Relaxed crystal structures

TlCoTe2 (P-3m1), relaxed in r2SCAN+rVV10:
{"group": "P-3m1", "cell": {"a": 3.883, "c": 7.701}, "sites": [["Tl", "1a", 0, 0, 0], ["Co", "1b", 0, 0, 0.5], ["Te", "2d", "1/3", "2/3", 0.3345]]}

TlRhTe2 (P-3m1), relaxed in r2SCAN+rVV10:
{"group": "P-3m1", "cell": {"a": 4.033, "c": 7.634}, "sites": [["Tl", "1a", 0, 0, 0], ["Rh", "1b", 0, 0, 0.5], ["Te", "2d", "1/3", "2/3", 0.3271]]}

Mo3Te4 (R-3), relaxed in r2SCAN+rVV10:
{"group": "R-3", "cell": {"a": 10.263, "c": 11.779}, "sites": [["Mo", "18f", 0.015, 0.157, 0.4034], ["Te", "6c", 0, 0, 0.2108], ["Te", "18f", 0.0048, 0.3706, 0.2532]]}

TlRhTe2 (R-3m), relaxed in r2SCAN+rVV10:
{"group": "R-3m", "cell": {"a": 4.054, "c": 22.158}, "sites": [["Tl", "3a", 0, 0, 0], ["Rh", "3b", 0, 0, 0.5], ["Te", "6c", 0, 0, 0.2262]]}
